Relaxed structures: Ni(111) on HfGeO4(001) (scheelite structure)

The metal film is strained to fit the substrate, and the learned potential PET-MAD placed it. DFT then relaxed the substrate's upper half and the film's two nearest planes, with the rest of the film rigid.

The substrate's slab alone (12 Ge, 12 Hf and 48 O atoms), relaxed in r2SCAN+rVV10:
72
Lattice="4.8457 0 0 0 14.537 0 0 0 28.606" pbc="T T F"
O 1.046 1.183 5.5
O 3.799 3.662 5.5
O 1.046 6.029 5.5
O 3.799 8.507 5.5
O 1.046 10.874 5.5
O 3.799 13.353 5.5
Ge 0 2.422 6.219
Ge 0 7.268 6.219
Ge 0 12.114 6.219
Hf 2.423 0 6.467
Hf 2.423 4.845 6.467
Hf 2.423 9.691 6.467
O 3.605 1.541 7.173
O 1.24 3.304 7.172
O 3.605 6.387 7.173
O 1.24 8.149 7.172
O 3.605 11.232 7.173
O 1.24 12.995 7.172
O 1.325 0.839 8.188
O 3.52 4.006 8.188
O 1.325 5.685 8.188
O 3.52 8.852 8.188
O 1.325 10.53 8.188
O 3.52 13.697 8.188
Ge 0 0 9.004
Hf 2.423 2.423 9.004
Ge 0 4.845 9.004
Hf 2.423 7.268 9.004
Ge 0 9.691 9.004
Hf 2.423 12.114 9.004
O 4.01 1.3 9.866
O 0.836 3.546 9.866
O 4.01 6.145 9.866
O 0.836 8.392 9.866
O 4.01 10.991 9.866
O 0.836 13.237 9.866
O 1.587 1.314 10.798
O 3.259 3.531 10.798
O 1.587 6.16 10.798
O 3.259 8.377 10.798
O 1.587 11.005 10.798
O 3.259 13.223 10.798
Ge 2.422 -0.001 11.643
Hf 0 2.422 11.646
Ge 2.422 4.845 11.643
Hf 0 7.268 11.646
Ge 2.422 9.691 11.643
Hf 0 12.114 11.646
O 3.75 0.838 12.457
O 1.095 4.007 12.457
O 3.75 5.683 12.457
O 1.095 8.852 12.457
O 3.75 10.529 12.457
O 1.095 13.698 12.457
O 1.182 1.541 13.481
O 3.663 3.304 13.481
O 1.182 6.387 13.481
O 3.663 8.149 13.481
O 1.182 11.232 13.481
O 3.663 12.995 13.481
Hf 4.845 -0.001 14.184
Hf 4.845 4.845 14.184
Hf 4.845 9.691 14.184
Ge 2.422 2.422 14.433
Ge 2.422 7.268 14.433
Ge 2.422 12.113 14.433
O 3.468 1.182 15.15
O 1.376 3.663 15.15
O 3.468 6.027 15.15
O 1.376 8.508 15.15
O 3.468 10.873 15.15
O 1.376 13.354 15.15

The strained film alone (56 Ni atoms), relaxed in r2SCAN+rVV10:
56
Lattice="4.8457 0 0 0 14.537 0 0 0 28.606" pbc="T T F"
Ni 0.205 0.048 17.336
Ni 2.628 0.048 17.336
Ni 1.59 2.124 17.336
Ni 4.013 2.124 17.336
Ni 0.551 4.201 17.336
Ni 2.974 4.201 17.336
Ni 1.936 6.278 17.336
Ni 4.359 6.278 17.336
Ni 0.897 8.354 17.336
Ni 3.32 8.354 17.336
Ni 2.282 10.431 17.336
Ni 4.705 10.431 17.336
Ni 1.244 12.508 17.336
Ni 3.666 12.508 17.336
Ni 1.42 0.737 19.337
Ni 3.842 0.737 19.337
Ni 0.381 2.814 19.337
Ni 2.804 2.814 19.337
Ni 1.766 4.891 19.337
Ni 4.189 4.891 19.337
Ni 0.727 6.967 19.337
Ni 3.15 6.967 19.337
Ni 2.112 9.044 19.337
Ni 4.535 9.044 19.337
Ni 1.074 11.121 19.337
Ni 3.496 11.121 19.337
Ni 0.035 13.197 19.337
Ni 2.458 13.197 19.337
Ni 0.213 1.424 21.35
Ni 2.636 1.424 21.35
Ni 1.597 3.501 21.35
Ni 4.02 3.501 21.35
Ni 0.559 5.577 21.35
Ni 2.982 5.577 21.35
Ni 1.944 7.654 21.35
Ni 4.366 7.654 21.35
Ni 0.905 9.731 21.35
Ni 3.328 9.731 21.35
Ni 2.29 11.808 21.35
Ni 4.713 11.808 21.35
Ni 1.251 13.884 21.35
Ni 3.674 13.884 21.35
Ni 0.098 0.04 23.351
Ni 2.521 0.04 23.351
Ni 1.482 2.116 23.351
Ni 3.905 2.116 23.351
Ni 0.444 4.193 23.351
Ni 2.867 4.193 23.351
Ni 1.828 6.27 23.351
Ni 4.251 6.27 23.351
Ni 0.79 8.346 23.351
Ni 3.213 8.346 23.351
Ni 2.174 10.423 23.351
Ni 4.597 10.423 23.351
Ni 1.136 12.5 23.351
Ni 3.559 12.5 23.351
